Relaxed structures from a DFT study of Zn on Pt's site at the 1/2⟨110⟩ 60° dislocation in Pt (Fm-3m)

They can include metastable forms and reference structures, such as a clean host or a free molecule. Learned potentials proposed many of the starting structures, and made any amorphous part.

The defect in the dipole's cell (Pt629Zn), relaxed in PBEsol with the first 420 atoms held:
630
Lattice="42.2779 0 -0.6929 1.1936 27.1104 0.6847 0 0 8.3149" pbc="T T T"
Pt 19.886 1.14 -0.294
Pt 26.504 3.087 -0.287
Pt 40.86 10.074 -0.264
Pt 42.398 12.442 -0.335
Pt 14.929 1.365 -0.198
Pt 28.166 5.28 -0.194
Pt 23.306 5.441 -0.23
Pt 25.012 7.633 -0.173
Pt 39.349 7.726 -0.17
Pt 31.406 2.979 -0.138
Pt 41.211 3.319 -0.053
Pt 33.006 5.25 -0.098
Pt 37.839 5.403 -0.083
Pt 29.799 7.508 -0.136
Pt 34.577 7.553 -0.115
Pt 39.685 1.034 0.012
Pt 36.293 3.096 -0.031
Pt 6.497 8.136 0.16
Pt 19.104 19.406 0.208
Pt 3.283 10.302 0.276
Pt 1.832 7.935 0.397
Pt 19.376 26.111 0.375
Pt 3.902 3.552 0.641
Pt 0.425 5.613 0.55
Pt 2.385 1.282 0.67
Pt 5.384 5.79 0.67
Pt 7.409 1.505 0.841
Pt 42.799 23.824 0.782
Pt 22.359 1.022 1.047
Pt 17.409 1.259 1.143
Pt 24.053 3.176 1.091
Pt 40.049 12.33 1.115
Pt 41.607 14.702 1.062
Pt 12.444 1.446 1.191
Pt 28.954 3.017 1.151
Pt 19.124 3.394 1.151
Pt 9.064 3.68 1.159
Pt 30.59 5.237 1.244
Pt 25.738 5.352 1.16
Pt 20.866 5.542 1.173
Pt 15.929 5.752 1.247
Pt 27.405 7.556 1.227
Pt 22.625 7.728 1.214
Pt 41.734 7.829 1.162
Pt 38.498 9.97 1.181
Pt 33.849 3.011 1.324
Pt 14.135 3.605 1.255
Pt 35.419 5.313 1.308
Pt 40.266 5.507 1.277
Pt 10.762 5.854 1.346
Pt 32.19 7.507 1.269
Pt 36.963 7.631 1.253
Pt 17.899 7.949 1.26
Pt 13.284 8.148 1.343
Pt 19.616 10.17 1.302
Pt 37.2 0.908 1.405
Pt 42.171 1.156 1.377
Pt 38.747 3.204 1.353
Pt 8.763 8.133 1.436
Pt 14.958 10.408 1.369
Pt 21.236 12.392 1.36
Pt 16.558 12.638 1.411
Pt 2.049 26.11 1.411
Pt 7.009 26.345 1.436
Pt 10.299 10.499 1.458
Pt 11.866 12.784 1.473
Pt 18.149 14.861 1.467
Pt 13.451 15.044 1.499
Pt 8.742 15.061 1.545
Pt 15.062 17.283 1.539
Pt 10.327 17.362 1.539
Pt 7.154 19.589 1.536
Pt 3.893 21.74 1.505
Pt 8.726 21.892 1.52
Pt 5.439 24.047 1.453
Pt 5.625 10.413 1.583
Pt 7.17 12.741 1.56
Pt 4.032 14.919 1.631
Pt 5.595 17.263 1.58
Pt 2.381 19.417 1.591
Pt 16.719 19.502 1.596
Pt 11.931 19.631 1.558
Pt 13.566 21.857 1.617
Pt 10.327 24.161 1.561
Pt 4.186 8.041 1.68
Pt 0.937 10.184 1.742
Pt 2.468 12.557 1.679
Pt 0.869 17.07 1.684
Pt 18.426 21.693 1.653
Pt 20.14 23.853 1.695
Pt 15.229 24.049 1.711
Pt 21.849 25.993 1.715
Pt 11.971 26.372 1.709
Pt 16.908 26.219 1.792
Pt 2.878 5.714 1.933
Pt 1.406 3.435 2.005
Pt 4.893 1.414 2.082
Pt 41.839 25.987 2.124
Pt 6.46 3.672 2.175
Pt 42.273 19.314 2.337
Pt 42.398 12.442 2.437
Pt 19.886 1.14 2.478
Pt 9.943 1.492 2.474
Pt 26.504 3.087 2.484
Pt 21.594 3.28 2.498
Pt 23.306 5.441 2.541
Pt 40.859 10.074 2.507
Pt 14.929 1.365 2.573
Pt 31.406 2.979 2.634
Pt 16.637 3.508 2.587
Pt 28.166 5.28 2.577
Pt 18.411 5.65 2.59
Pt 8.079 5.824 2.644
Pt 29.799 7.508 2.636
Pt 25.012 7.633 2.599
Pt 39.349 7.726 2.602
Pt 20.252 7.835 2.617
Pt 36.293 3.096 2.741
Pt 41.211 3.319 2.719
Pt 11.615 3.668 2.662
Pt 33.006 5.25 2.674
Pt 37.839 5.403 2.688
Pt 13.394 5.828 2.683
Pt 34.577 7.553 2.657
Pt 15.576 8.061 2.684
Pt 21.955 10.049 2.667
Pt 17.285 10.295 2.717
Pt 39.685 1.034 2.783
Pt 11.017 8.177 2.773
Pt 12.629 10.482 2.798
Pt 18.898 12.518 2.77
Pt 14.214 12.732 2.826
Pt 2.986 23.939 2.84
Pt 4.534 26.236 2.789
Pt 6.497 8.136 2.932
Pt 7.97 10.47 2.898
Pt 9.519 12.784 2.899
Pt 15.803 14.967 2.87
Pt 11.096 15.078 2.904
Pt 17.423 17.193 2.923
Pt 7.96 17.331 2.938
Pt 12.695 17.344 2.923
Pt 4.767 19.512 2.939
Pt 9.541 19.634 2.925
Pt 1.466 21.637 2.916
Pt 6.312 21.83 2.886
Pt 11.142 21.902 2.95
Pt 7.883 24.131 2.87
Pt 9.486 26.403 2.935
Pt 3.283 10.302 3.048
Pt 4.817 12.664 3.001
Pt 6.387 15.004 2.968
Pt 3.231 17.173 3.01
Pt 19.104 19.406 2.98
Pt 14.325 19.58 2.967
Pt 15.994 21.783 3.035
Pt 12.779 24.121 3.044
Pt 1.679 14.814 3.077
Pt 17.681 23.958 3.103
Pt 19.376 26.111 3.147
Pt 1.832 7.935 3.169
Pt 14.443 26.308 3.173
Pt 0.425 5.613 3.322
Pt 2.385 1.282 3.441
Pt 3.902 3.552 3.412
Pt 5.385 5.79 3.442
Pt 7.409 1.505 3.613
Pt 42.799 23.824 3.553
Pt 22.359 1.022 3.818
Pt 41.607 14.702 3.833
Pt 17.409 1.259 3.915
Pt 28.954 3.017 3.923
Pt 24.053 3.176 3.863
Pt 19.124 3.394 3.923
Pt 9.064 3.68 3.931
Pt 25.738 5.352 3.931
Pt 20.866 5.543 3.944
Pt 41.734 7.829 3.933
Pt 40.049 12.33 3.886
Pt 12.444 1.446 3.963
Pt 14.135 3.605 4.027
Pt 30.59 5.237 4.016
Pt 40.266 5.507 4.048
Pt 15.929 5.752 4.018
Pt 32.19 7.507 4.04
Pt 27.405 7.556 3.998
Pt 36.963 7.631 4.025
Pt 22.625 7.728 3.986
Pt 17.9 7.949 4.032
Pt 38.498 9.97 3.953
Pt 42.171 1.156 4.149
Pt 33.849 3.011 4.096
Pt 38.747 3.204 4.125
Pt 35.419 5.313 4.079
Pt 10.763 5.854 4.118
Pt 13.284 8.148 4.114
Pt 19.616 10.17 4.074
Pt 14.958 10.408 4.14
Pt 21.236 12.392 4.132
Pt 37.2 0.908 4.177
Pt 8.763 8.133 4.208
Pt 10.299 10.499 4.23
Pt 16.558 12.638 4.183
Pt 11.866 12.784 4.245
Pt 18.149 14.861 4.239
Pt 5.439 24.047 4.225
Pt 2.049 26.11 4.182
Pt 7.009 26.345 4.208
Pt 7.17 12.741 4.331
Pt 13.451 15.044 4.271
Pt 8.742 15.061 4.316
Pt 15.062 17.283 4.311
Pt 10.327 17.362 4.311
Pt 7.153 19.589 4.308
Pt 11.931 19.631 4.33
Pt 3.893 21.74 4.277
Pt 8.726 21.892 4.292
Pt 10.327 24.161 4.332
Pt 5.625 10.413 4.355
Pt 2.468 12.557 4.45
Pt 4.032 14.919 4.403
Pt 5.595 17.263 4.352
Pt 2.381 19.417 4.362
Pt 16.719 19.502 4.367
Pt 18.426 21.693 4.425
Pt 13.566 21.857 4.389
Pt 4.186 8.041 4.452
Pt 0.937 10.184 4.514
Pt 0.869 17.07 4.456
Pt 20.14 23.853 4.467
Pt 15.229 24.049 4.482
Pt 21.849 25.992 4.487
Pt 11.971 26.372 4.48
Pt 16.908 26.219 4.564
Pt 2.878 5.714 4.705
Pt 1.406 3.435 4.777
Pt 4.894 1.414 4.854
Pt 6.46 3.672 4.947
Pt 41.839 25.987 4.895
Pt 42.273 19.314 5.109
Pt 19.886 1.14 5.25
Pt 9.943 1.492 5.246
Pt 42.398 12.442 5.208
Pt 14.929 1.365 5.345
Pt 26.504 3.087 5.256
Pt 21.594 3.28 5.27
Pt 28.166 5.28 5.349
Pt 23.306 5.441 5.313
Pt 40.859 10.074 5.279
Pt 31.406 2.979 5.406
Pt 16.638 3.508 5.359
Pt 11.615 3.668 5.433
Pt 33.006 5.25 5.445
Pt 18.412 5.65 5.362
Pt 8.079 5.824 5.416
Pt 29.799 7.508 5.408
Pt 25.012 7.633 5.37
Pt 34.577 7.553 5.428
Pt 39.349 7.726 5.373
Pt 20.252 7.835 5.389
Pt 21.955 10.049 5.439
Pt 36.293 3.096 5.513
Pt 41.211 3.319 5.491
Pt 37.839 5.403 5.46
Pt 13.394 5.828 5.455
Pt 15.576 8.061 5.456
Pt 11.017 8.177 5.545
Pt 17.285 10.295 5.489
Pt 18.898 12.518 5.542
Pt 39.685 1.034 5.555
Pt 12.629 10.482 5.569
Pt 14.214 12.732 5.597
Pt 15.803 14.967 5.641
Pt 2.986 23.939 5.612
Pt 7.883 24.131 5.642
Pt 4.534 26.236 5.56
Pt 6.497 8.136 5.703
Pt 7.97 10.47 5.67
Pt 9.519 12.784 5.67
Pt 6.387 15.004 5.739
Pt 11.096 15.078 5.675
Pt 17.423 17.193 5.695
Pt 7.96 17.331 5.71
Pt 12.695 17.344 5.695
Pt 4.767 19.512 5.711
Pt 9.541 19.634 5.697
Pt 14.325 19.58 5.739
Pt 1.465 21.637 5.688
Pt 6.312 21.83 5.658
Pt 11.142 21.902 5.722
Pt 9.486 26.403 5.706
Pt 3.283 10.302 5.819
Pt 4.817 12.664 5.772
Pt 1.679 14.814 5.848
Pt 3.231 17.173 5.782
Pt 19.104 19.406 5.751
Pt 15.994 21.783 5.807
Pt 12.779 24.121 5.815
Pt 1.832 7.935 5.94
Pt 17.68 23.958 5.875
Pt 19.376 26.111 5.919
Pt 14.443 26.308 5.944
Pt 0.425 5.613 6.093
Pt 2.385 1.282 6.213
Pt 3.902 3.552 6.184
Pt 5.385 5.79 6.213
Pt 42.799 23.824 6.325
Pt 7.409 1.505 6.384
Pt 22.359 1.022 6.59
Pt 24.053 3.176 6.634
Pt 41.607 14.702 6.605
Pt 17.409 1.259 6.687
Pt 12.444 1.446 6.735
Pt 28.954 3.017 6.695
Pt 19.124 3.394 6.695
Pt 9.064 3.68 6.702
Pt 25.738 5.352 6.703
Pt 20.866 5.543 6.716
Pt 41.734 7.829 6.705
Pt 38.498 9.97 6.725
Pt 40.049 12.33 6.658
Pt 14.135 3.605 6.798
Pt 30.59 5.237 6.788
Pt 40.266 5.507 6.82
Pt 15.929 5.752 6.79
Pt 32.19 7.507 6.812
Pt 27.405 7.556 6.77
Pt 36.963 7.631 6.797
Pt 22.625 7.728 6.758
Pt 17.9 7.949 6.803
Pt 19.616 10.17 6.846
Pt 37.2 0.908 6.948
Pt 42.171 1.156 6.921
Pt 33.849 3.011 6.867
Pt 38.747 3.204 6.897
Pt 35.419 5.313 6.851
Pt 10.762 5.854 6.889
Pt 13.284 8.148 6.886
Pt 14.958 10.408 6.912
Pt 21.236 12.392 6.904
Pt 8.763 8.133 6.98
Pt 10.299 10.499 7.002
Pt 16.558 12.638 6.954
Pt 11.866 12.784 7.017
Pt 18.149 14.861 7.011
Pt 13.451 15.044 7.042
Pt 3.893 21.74 7.048
Pt 5.439 24.047 6.996
Pt 2.049 26.11 6.954
Pt 7.009 26.345 6.979
Pt 5.625 10.413 7.126
Pt 7.17 12.741 7.103
Pt 8.742 15.061 7.088
Pt 5.595 17.263 7.123
Pt 15.062 17.283 7.083
Pt 10.327 17.362 7.083
Pt 2.381 19.417 7.134
Pt 16.719 19.502 7.139
Pt 7.153 19.589 7.08
Pt 11.931 19.631 7.101
Pt 8.726 21.892 7.063
Pt 10.327 24.161 7.104
Pt 4.186 8.041 7.224
Pt 2.468 12.557 7.222
Pt 4.032 14.919 7.174
Pt 0.869 17.07 7.227
Pt 18.426 21.693 7.196
Pt 13.566 21.857 7.16
Pt 20.14 23.853 7.239
Pt 0.937 10.184 7.286
Pt 15.229 24.049 7.254
Pt 21.849 25.992 7.259
Pt 16.908 26.219 7.336
Pt 11.971 26.372 7.252
Pt 1.406 3.435 7.549
Pt 2.878 5.714 7.477
Pt 4.893 1.414 7.625
Pt 6.46 3.672 7.718
Pt 41.839 25.987 7.667
Pt 42.273 19.314 7.88
Pt 9.943 1.492 8.018
Pt 21.594 3.28 8.042
Pt 16.637 3.508 8.131
Pt 18.411 5.65 8.134
Pt 11.615 3.668 8.205
Pt 8.079 5.824 8.187
Pt 13.393 5.828 8.227
Pt 20.252 7.835 8.16
Pt 15.576 8.061 8.227
Pt 21.955 10.049 8.211
Pt 11.017 8.177 8.317
Pt 17.285 10.295 8.261
Pt 12.629 10.482 8.341
Pt 18.898 12.518 8.314
Pt 4.533 26.236 8.332
Pt 7.97 10.47 8.442
Pt 14.214 12.732 8.369
Pt 9.519 12.784 8.442
Pt 15.803 14.967 8.413
Pt 11.096 15.078 8.447
Pt 6.312 21.83 8.429
Pt 2.986 23.939 8.384
Pt 7.883 24.131 8.414
Pt 4.817 12.664 8.544
Pt 6.387 15.004 8.511
Pt 17.423 17.193 8.467
Pt 7.96 17.331 8.482
Pt 12.695 17.344 8.467
Pt 4.767 19.512 8.483
Pt 9.541 19.634 8.468
Pt 14.325 19.58 8.511
Pt 1.465 21.637 8.46
Pt 11.142 21.902 8.493
Pt 9.485 26.403 8.478
Pt 1.679 14.814 8.62
Pt 3.231 17.173 8.554
Pt 15.994 21.783 8.578
Pt 17.68 23.958 8.647
Pt 12.779 24.121 8.587
Pt 14.443 26.308 8.716
Pt 24.828 0.913 -0.367
Pt 29.763 0.765 -0.28
Pt 39.258 14.589 -0.259
Pt 36.134 9.882 -0.16
Pt 37.696 12.228 -0.211
Pt 31.403 9.782 -0.119
Pt 26.668 9.851 -0.117
Pt 28.281 12.098 -0.077
Pt 32.986 12.088 -0.126
Pt 29.865 14.376 -0.052
Pt 34.554 14.409 -0.138
Pt 34.725 0.8 -0.012
Pt 23.578 12.272 -0.045
Pt 25.17 14.496 0.01
Pt 31.42 16.681 -0.049
Pt 20.491 14.74 0.061
Pt 26.77 16.728 0.051
Pt 22.11 16.963 0.119
Pt 28.449 18.982 0.066
Pt 31.075 21.264 0.084
Pt 23.825 19.185 0.16
Pt 25.828 21.38 0.171
Pt 20.869 21.592 0.249
Pt 27.619 23.52 0.165
Pt 29.299 25.683 0.24
Pt 32.696 23.472 0.28
Pt 22.615 23.739 0.269
Pt 24.329 25.873 0.277
Pt 34.333 25.645 0.587
Pt 36.346 21.349 0.759
Pt 37.833 23.591 0.782
Pt 39.349 25.862 0.753
Pt 41.306 21.529 0.871
Pt 27.293 0.823 1.029
Pt 39.89 19.209 1.015
Pt 38.44 16.846 1.139
Pt 35.34 12.141 1.224
Pt 36.907 14.485 1.191
Pt 35.206 19.008 1.242
Pt 32.245 0.738 1.262
Pt 29.035 9.796 1.27
Pt 33.769 9.811 1.253
Pt 24.306 9.941 1.27
Pt 30.633 12.064 1.288
Pt 25.927 12.167 1.323
Pt 32.209 14.352 1.298
Pt 33.743 16.681 1.289
Pt 27.515 14.405 1.367
Pt 22.83 14.614 1.422
Pt 29.095 16.657 1.396
Pt 30.682 18.951 1.399
Pt 24.439 16.838 1.475
Pt 19.772 17.083 1.526
Pt 26.137 19.071 1.515
Pt 28.361 21.292 1.502
Pt 30.123 23.455 1.542
Pt 21.476 19.299 1.578
Pt 33.655 21.312 1.576
Pt 23.324 21.484 1.603
Pt 25.103 23.622 1.602
Pt 26.81 25.763 1.623
Pt 31.789 25.643 1.732
Pt 35.271 23.471 2.025
Pt 36.838 25.729 2.112
Pt 40.325 23.707 2.188
Pt 38.85 21.429 2.258
Pt 24.828 0.912 2.405
Pt 40.789 16.961 2.445
Pt 29.759 0.763 2.492
Pt 39.258 14.59 2.512
Pt 37.528 19.105 2.49
Pt 36.134 9.881 2.612
Pt 32.988 12.072 2.648
Pt 37.696 12.227 2.561
Pt 34.554 14.405 2.633
Pt 36.092 16.735 2.605
Pt 31.402 9.776 2.654
Pt 26.668 9.853 2.654
Pt 28.279 12.095 2.695
Pt 23.579 12.272 2.726
Pt 29.864 14.356 2.721
Pt 31.423 16.641 2.735
Pt 34.721 0.796 2.758
Pt 25.17 14.496 2.782
Pt 20.49 14.739 2.832
Pt 26.764 16.728 2.827
Pt 28.435 18.977 2.848
Pt 32.931 19.006 2.756
Pt 22.109 16.961 2.892
Pt 23.821 19.184 2.936
Pt 30.969 21.257 2.852
Pt 25.805 21.381 2.945
Pt 27.602 23.515 2.938
Pt 20.865 21.592 3.022
Pt 22.612 23.738 3.041
Pt 29.29 25.678 3.015
Pt 24.328 25.872 3.049
Pt 32.658 23.449 3.054
Pt 34.316 25.635 3.357
Pt 36.343 21.349 3.529
Pt 39.347 25.862 3.523
Pt 41.306 21.529 3.641
Pt 37.829 23.59 3.552
Pt 27.292 0.823 3.8
Pt 39.888 19.209 3.783
Pt 38.439 16.845 3.91
Pt 32.244 0.737 4.033
Pt 29.035 9.796 4.043
Pt 33.769 9.811 4.027
Pt 24.306 9.941 4.042
Pt 35.341 12.142 3.997
Pt 36.907 14.484 3.962
Pt 35.216 19.003 4.015
Pt 30.633 12.063 4.062
Pt 25.927 12.168 4.096
Pt 27.515 14.407 4.14
Pt 32.21 14.353 4.063
Pt 33.746 16.682 4.069
Pt 22.83 14.615 4.194
Pt 29.095 16.659 4.171
Pt 30.683 18.949 4.207
Pt 24.441 16.84 4.251
Pt 19.772 17.084 4.298
Pt 26.147 19.075 4.282
Pt 21.477 19.3 4.349
Pt 28.353 21.29 4.282
Pt 33.674 21.31 4.344
Pt 30.115 23.449 4.322
Pt 23.324 21.485 4.377
Pt 25.102 23.622 4.377
Pt 26.81 25.762 4.396
Pt 31.786 25.64 4.502
Pt 35.279 23.476 4.795
Pt 36.843 25.731 4.882
Pt 38.855 21.427 5.028
Pt 40.327 23.707 4.958
Pt 24.829 0.913 5.176
Pt 40.789 16.961 5.216
Pt 29.761 0.764 5.262
Pt 37.696 12.228 5.333
Pt 39.258 14.589 5.284
Pt 37.533 19.103 5.266
Pt 31.403 9.782 5.426
Pt 26.668 9.852 5.425
Pt 36.134 9.882 5.384
Pt 32.985 12.087 5.422
Pt 34.553 14.409 5.404
Pt 36.097 16.737 5.377
Pt 34.726 0.8 5.529
Pt 28.28 12.098 5.466
Pt 23.578 12.272 5.497
Pt 29.865 14.373 5.493
Pt 31.422 16.674 5.518
Pt 25.17 14.497 5.554
Pt 20.491 14.74 5.604
Pt 26.775 16.732 5.601
Pt 28.47 18.987 5.646
Pt 32.903 19.02 5.555
Pt 31.076 21.256 5.616
Pt 22.111 16.964 5.663
Pt 23.828 19.187 5.71
Pt 25.828 21.382 5.72
Pt 27.616 23.52 5.714
Pt 20.87 21.593 5.794
Pt 32.692 23.467 5.828
Pt 22.616 23.739 5.814
Pt 29.298 25.68 5.789
Pt 24.33 25.873 5.821
Pt 34.332 25.645 6.129
Pt 36.36 21.347 6.3
Pt 37.838 23.592 6.323
Pt 39.352 25.863 6.295
Pt 41.307 21.529 6.413
Pt 27.293 0.825 6.572
Pt 39.892 19.208 6.557
Pt 36.907 14.485 6.735
Pt 38.441 16.845 6.682
Pt 32.249 0.741 6.805
Pt 29.036 9.798 6.814
Pt 33.769 9.815 6.798
Pt 24.306 9.941 6.814
Pt 30.633 12.076 6.833
Pt 35.341 12.144 6.768
Pt 32.206 14.382 6.839
Pt 33.754 16.685 6.837
Pt 35.202 19.01 6.787
Pt 25.924 12.162 6.867
Pt 27.512 14.398 6.91
Pt 29.108 16.68 6.943
Pt 22.83 14.615 6.966
Pt 24.443 16.84 7.019
Zn 30.667 18.992 6.965
Pt 19.772 17.083 7.069
Pt 26.158 19.074 7.052
Pt 21.476 19.301 7.121
Pt 28.419 21.309 7.052
Pt 33.697 21.322 7.119
Pt 23.335 21.487 7.147
Pt 30.156 23.448 7.088
Pt 25.112 23.623 7.148
Pt 26.814 25.765 7.167
Pt 31.796 25.648 7.274
Pt 35.295 23.48 7.566
Pt 40.328 23.708 7.731
Pt 36.849 25.734 7.655
Pt 38.855 21.428 7.802
Pt 40.789 16.961 7.989
Pt 37.53 19.106 8.034
Pt 36.097 16.739 8.15
Pt 32.896 19.019 8.269
